Relaxed surfaces of SbInTi4MnCr (Pmm2)

Miller indices refer to the conventional cell with roughly a = 4.6 Å, b = 4.6 Å, c = 6.5 Å. A slab's termination, or an adsorbate's site, needn't be the most stable one. Unless it was free, the lattice is the bulk crystal's, which may come from another functional.

A (010) slab (3 Cr, 3 In, 3 Mn, 3 Sb and 12 Ti atoms, net moment 0.6 μB), relaxed in r2SCAN with the first 8 atoms held:
24
Lattice="4.6363 0 0 0 6.3966 0 0 0 26.3291" pbc="T T F"
Ti 2.318 0.017 12.002
Mn 0 1.612 12.002
In 2.318 3.198 12.002
Ti 0 4.796 12.002
Ti 2.318 1.586 14.327
Ti 0 3.177 14.327
Cr 2.318 4.82 14.327
Sb 0 6.393 14.327
In 2.318 3.193 7.207
Ti 0 4.859 7.329
Mn 0 1.555 7.352
Ti 2.318 6.386 7.399
Ti 2.318 1.627 9.638
Sb 0 0.004 9.705
Ti 0 3.212 9.656
Cr 2.318 4.81 9.683
Ti 2.318 0.016 16.629
In 2.318 3.182 16.62
Mn 0 1.588 16.735
Ti 0 4.818 16.696
Ti 2.318 1.537 18.918
Ti 0 3.136 18.886
Cr 2.318 4.788 18.857
Sb 0 6.328 19.202

A (100) slab (3 Cr, 3 In, 3 Mn, 3 Sb and 12 Ti atoms, net moment 0.3 μB), relaxed in r2SCAN with the first 8 atoms held:
24
Lattice="4.6517 0 0 0 6.3966 0 0 0 26.2907" pbc="T T F"
Sb 0 0.003 11.986
Ti 2.326 1.601 11.986
Ti 0 3.219 11.986
Mn 2.326 4.785 11.986
Cr 0 1.577 14.304
In 2.326 3.199 14.304
Ti 0 4.81 14.304
Ti 2.326 6.38 14.304
Sb 0 6.336 7.151
Ti 2.326 1.566 7.4
Ti 0 3.174 7.412
Mn 2.326 4.756 7.405
Cr 0 1.565 9.638
Ti 0 4.81 9.624
In 2.326 3.192 9.694
Ti 2.326 6.392 9.699
Ti 0 3.249 16.628
Sb 0 6.387 16.596
Ti 2.326 1.645 16.677
Mn 2.326 4.774 16.652
Cr 0 1.571 18.803
Ti 2.326 6.367 18.844
Ti 0 4.82 18.942
In 2.326 3.189 19.129

A (112) slab (10 Cr, 10 In, 10 Mn, 10 Sb and 40 Ti atoms, net moment 4 μB), relaxed in r2SCAN with the first 16 atoms held:
80
Lattice="11.2649 0 0 3.6323 10.69 0 0 0 23.8958" pbc="T T F"
Ti 1.715 1.211 11.936
Ti 4.541 1.218 11.95
In 7.357 1.218 11.949
Mn 10.166 1.213 11.94
Cr 2.619 3.881 11.932
In 3.541 6.563 11.949
Mn 6.349 6.558 11.94
Ti 9.163 6.556 11.936
Ti 11.99 6.563 11.95
Cr 10.068 9.226 11.932
Ti 5.46 3.899 11.963
Ti 8.272 3.895 11.958
Sb 11.083 3.891 11.951
Ti 4.456 9.24 11.958
Sb 7.266 9.236 11.951
Ti 12.909 9.244 11.963
Sb 4.06 5.813 6.187
Sb 7.343 1.257 7.173
In 11.201 4.052 7.234
In 7.09 9.218 7.248
Mn 2.691 3.762 7.421
Ti 5.585 3.75 7.398
Ti 8.364 3.952 7.44
Cr 6.441 6.492 7.442
Ti 12.898 6.546 7.411
Ti 4.108 8.405 7.397
Ti 1.699 0.986 7.468
Ti 4.489 1.16 7.475
Cr 10.108 1.366 7.539
Ti 9.449 6.556 7.486
Ti 12.757 9.312 7.481
Mn 9.924 9.407 7.605
Ti 4.288 5.574 9.178
Ti 12.062 2.492 9.575
Sb 11.163 7.845 9.581
Ti 8.31 7.89 9.568
Cr 13.889 7.851 9.633
In 14.786 10.475 9.588
Ti 11.916 10.615 9.626
Cr 6.466 2.507 9.658
Ti 9.237 2.594 9.72
Sb 3.689 2.7 9.709
In 7.218 5.212 9.708
Mn 10.068 5.245 9.655
Ti 12.878 5.202 9.712
Ti 5.469 7.994 9.695
Ti 9.078 10.608 9.729
Mn 6.328 10.677 9.666
In 3.569 2.529 14.21
Ti 4.464 5.217 14.25
Sb 7.299 5.232 14.206
Ti 5.377 7.884 14.25
In 11.026 7.875 14.21
Sb 14.748 10.562 14.209
Mn 6.378 2.547 14.269
Ti 9.191 2.546 14.258
Ti 12.01 2.575 14.295
Cr 10.101 5.207 14.261
Ti 12.919 5.242 14.259
Ti 8.199 7.93 14.298
Mn 13.833 7.87 14.292
Cr 6.286 10.549 14.263
Ti 9.098 10.597 14.257
Ti 11.913 10.57 14.272
Cr 10.138 1.148 16.44
Cr 6.333 6.497 16.442
Ti 1.694 1.222 16.488
Mn 2.641 3.826 16.486
Ti 5.467 3.789 16.46
Ti 8.245 3.908 16.501
Ti 9.154 6.578 16.485
Ti 12.923 9.129 16.467
Ti 4.431 9.232 16.503
Mn 10.091 9.19 16.475
Ti 4.467 1.212 16.556
Ti 11.929 6.555 16.556
Sb 7.322 1.197 16.666
In 11.081 3.838 16.723
Sb 3.524 6.51 16.674
In 7.268 9.185 16.73

A (001) slab (2 Cr, 2 In, 2 Mn, 2 Sb and 8 Ti atoms, net moment 0.4 μB), relaxed in r2SCAN with the first 8 atoms held:
16
Lattice="4.6363 0 0 0 4.6517 0 0 0 25.9238" pbc="T T F"
Ti 0 0 10.586
In 2.318 2.326 10.566
Ti 2.318 0 12.177
Mn 0 2.326 12.152
Ti 2.318 2.326 13.747
Sb 0 0 13.767
Cr 2.318 0 15.34
Ti 0 2.326 15.364
Sb 0 0 7.331
Ti 2.318 2.326 7.439
Cr 2.318 0 9.011
Ti 0 2.326 8.967
Ti 0 0 17.002
In 2.318 2.326 16.964
Mn 0 2.326 18.529
Ti 2.318 0 18.618

A (111) slab (8 Cr, 8 In, 8 Mn, 8 Sb and 32 Ti atoms, net moment 1 μB), relaxed in r2SCAN with the first 20 atoms held:
64
Lattice="6.5676 0 0 -0.0218 14.3806 0 0 0 26.3968" pbc="T T F"
Cr 1.658 4.844 11.727
Ti 4.942 4.865 11.738
Cr 4.931 12.034 11.727
Ti 1.647 12.055 11.738
Sb 0.022 2.694 12.469
Ti 3.306 2.676 12.46
Ti 0.011 9.867 12.46
Sb 3.295 9.884 12.469
Mn 1.669 0.508 13.193
Ti 4.953 0.53 13.204
Ti 1.658 7.72 13.204
Mn 4.942 7.698 13.193
In 3.306 5.537 13.929
Ti 0.022 5.555 13.938
In 0.011 12.727 13.929
Ti 3.295 12.745 13.938
Cr 4.953 3.344 14.649
Cr 1.658 10.534 14.649
Ti 1.669 3.365 14.66
Ti 4.942 10.556 14.66
Ti 5.07 3.756 7.437
Mn 1.515 3.519 7.603
In 6.491 1.263 7.858
In 3.231 8.54 8.051
Ti 3.424 1.431 8.195
Ti 0.165 8.643 8.249
Ti 1.535 6.316 8.676
Cr 5.024 6.364 8.835
Ti 4.892 13.503 8.813
Cr 1.638 13.623 8.898
Ti 3.222 11.287 9.511
Sb 0.062 11.357 9.473
Sb 3.317 4.239 9.57
Ti 6.537 4.167 9.639
Ti 1.629 1.996 10.202
Mn 4.927 1.99 10.239
Ti 4.906 9.196 10.231
Mn 1.62 9.168 10.309
In 0.028 7.029 11.022
Ti 3.271 7.025 10.998
In 3.301 14.227 11.021
Ti 6.528 14.225 11.023
Ti 0.013 1.2 15.437
Sb 3.338 1.206 15.38
Sb 0.03 8.383 15.355
Ti 3.291 8.395 15.422
Mn 1.643 6.209 16.116
Ti 4.95 6.247 16.135
Ti 1.663 13.409 16.124
Mn 4.889 13.411 16.053
In 0.022 4.013 16.835
Ti 3.32 4.111 16.775
Ti 6.53 11.357 16.903
In 3.33 11.241 16.963
Cr 1.778 1.889 17.55
Cr 5.033 8.999 17.535
Ti 1.572 9.109 17.574
Ti 4.798 1.978 17.754
Ti 3.468 13.953 18.128
Ti 0.165 6.741 18.223
Sb 6.494 14.14 18.228
Sb 3.245 6.945 18.376
Mn 4.843 4.661 18.928
Ti 1.842 4.492 18.96

A (001) slab (6 Cr, 6 In, 6 Mn, 6 Sb and 24 Ti atoms, net moment 5.5 μB), relaxed in r2SCAN with the first 18 atoms held:
48
Lattice="4.6517 0 0 0 13.9088 0 0 0 27.5175" pbc="T T F"
Sb 0 0 12.173
Ti 2.326 2.318 12.153
Sb 0 4.636 12.173
Ti 2.326 6.954 12.153
Sb 0 9.273 12.173
Ti 2.326 11.591 12.153
Cr 0 2.318 13.747
Cr 0 6.954 13.747
Cr 0 11.591 13.747
Ti 2.326 0 13.771
Ti 2.326 4.636 13.771
Ti 2.326 9.273 13.771
Ti 0 0 15.389
In 2.326 2.318 15.369
Ti 0 4.636 15.389
In 2.326 6.954 15.369
Ti 0 9.273 15.389
In 2.326 11.591 15.369
In 2.326 0.288 7.292
Cr 0 2.11 7.613
Ti 2.326 2.693 8.911
In 2.326 6.9 8.888
In 2.326 11.594 8.88
Ti 0 4.676 9.029
Ti 0 9.249 9.013
Ti 0 13.754 9.012
Ti 0 2.302 10.443
Mn 2.326 0.104 10.515
Ti 0 6.983 10.508
Mn 2.326 9.264 10.504
Ti 0 11.539 10.54
Mn 2.326 4.599 10.599
Mn 2.326 0.021 16.914
Mn 2.326 4.58 16.858
Ti 0 7.024 17.033
Mn 2.326 9.108 16.993
Ti 0 1.817 17.329
Ti 0 12.299 17.307
Ti 2.326 11.333 18.435
Sb 0 4.564 18.501
Sb 0 9.651 18.489
Ti 2.326 6.615 18.558
Ti 2.326 2.54 18.705
Ti 2.326 13.816 19.386
Cr 0 7.119 19.927
Ti 2.326 8.884 19.908
Cr 0 12.161 19.96
Sb 0 1.146 20.266
